Relaxed structures from a DFT study of these cases:
- Ga in place of one Ti atom 1.3 Å below the Al-terminated γ-TiAl(110) surface; indices of the four-atom cell
- Ga in place of one Ti atom 4.2 Å below the Al-terminated γ-TiAl(110) surface; indices of the four-atom cell

They can include metastable forms, forms that only their symmetry keeps from distorting, and reference structures, such as a clean host or a free molecule. Many lattices were held, and may come from another functional. Learned potentials proposed many of the starting structures, and made any amorphous part.

A slab (30 Al, 1 Ga and 23 Ti atoms), relaxed in rev-vdW-DF2 with the first 18 atoms held:
54
Lattice="8.5959 0 0 -2.7507 7.9604 0 0 0 24.7" pbc="T T F"
Al 4.298 0 5.5
Al -0.459 1.327 5.5
Al 3.381 2.654 5.5
Al -1.375 3.98 5.5
Al 2.464 5.307 5.5
Al -2.292 6.634 5.5
Ti 1.92 0.663 6.904
Ti 5.759 1.99 6.904
Ti 1.003 3.317 6.904
Ti 4.842 4.644 6.904
Ti 0.086 5.97 6.904
Ti 3.925 7.297 6.904
Al 4.298 0 8.307
Al -0.459 1.327 8.307
Al 3.381 2.654 8.307
Al -1.375 3.98 8.307
Al 2.464 5.307 8.307
Al -2.292 6.634 8.307
Ti 1.92 0.662 9.716
Ti 5.77 1.992 9.737
Ti 4.831 4.642 9.737
Ti 0.085 5.972 9.716
Ti 3.925 7.297 9.719
Ti 1.003 3.317 9.752
Al 4.293 0.005 11.114
Al -0.449 1.334 11.12
Al 3.374 2.649 11.126
Al -1.369 3.984 11.126
Al 2.455 5.298 11.119
Al -2.288 6.628 11.114
Ti 1.901 0.663 12.487
Ti 5.804 2 12.514
Ti 4.797 4.633 12.514
Ti 0.104 5.97 12.487
Ti 3.925 7.297 12.469
Ti 1.002 3.317 12.628
Al 8.124 1.318 13.934
Al 3.382 2.661 13.925
Al 7.219 3.972 13.925
Al 2.477 5.315 13.934
Al -2.267 6.646 13.897
Al 1.52 7.948 13.897
Ti 1.898 0.753 15.319
Ti 5.633 1.956 15.316
Ti 4.967 4.678 15.316
Ti 0.106 5.881 15.32
Ti 3.925 7.297 15.289
Ga 1.002 3.317 15.758
Al -2.244 6.676 16.633
Al 1.497 7.918 16.632
Al 8.007 1.303 16.665
Al 3.478 2.746 16.684
Al 7.122 3.889 16.685
Al 2.593 5.331 16.665

A slab (30 Al, 1 Ga and 23 Ti atoms), relaxed in rev-vdW-DF2 with the first 18 atoms held:
54
Lattice="8.5959 0 0 -2.7507 7.9604 0 0 0 24.7" pbc="T T F"
Al 4.298 0 5.5
Al -0.459 1.327 5.5
Al 3.381 2.654 5.5
Al -1.375 3.98 5.5
Al 2.464 5.307 5.5
Al -2.292 6.634 5.5
Ti 1.92 0.663 6.904
Ti 5.759 1.99 6.904
Ti 1.003 3.317 6.904
Ti 4.842 4.644 6.904
Ti 0.086 5.97 6.904
Ti 3.925 7.297 6.904
Al 4.298 0 8.307
Al -0.459 1.327 8.307
Al 3.381 2.654 8.307
Al -1.375 3.98 8.307
Al 2.464 5.307 8.307
Al -2.292 6.634 8.307
Ti 1.955 0.668 9.732
Ti 0.968 3.312 9.732
Ti 4.855 4.652 9.711
Ti 0.086 5.97 9.711
Ti 3.913 7.289 9.711
Ti 5.759 1.99 9.822
Al -0.435 1.336 11.103
Al 3.358 2.644 11.103
Al -1.351 3.998 11.118
Al 2.48 5.32 11.114
Al 6.288 6.621 11.114
Al 1.523 7.942 11.118
Ti 1.827 0.637 12.501
Ga 5.76 1.99 12.512
Ti 1.096 3.343 12.501
Ti 4.85 4.549 12.505
Ti 0.086 5.97 12.512
Ti 3.918 7.392 12.505
Al -0.423 1.337 13.93
Al 3.346 2.643 13.93
Al -1.347 4.01 13.922
Al 2.473 5.319 13.933
Al 6.295 6.622 13.933
Al 1.519 7.931 13.921
Ti 5.759 1.99 15.219
Ti 1.964 0.668 15.352
Ti 0.96 3.313 15.353
Ti 4.846 4.664 15.358
Ti 0.086 5.97 15.399
Ti 3.922 7.277 15.358
Al 4.325 0.021 16.65
Al 8.111 1.32 16.638
Al 3.408 2.662 16.638
Al 7.194 3.959 16.65
Al 2.466 5.296 16.666
Al -2.294 6.646 16.666
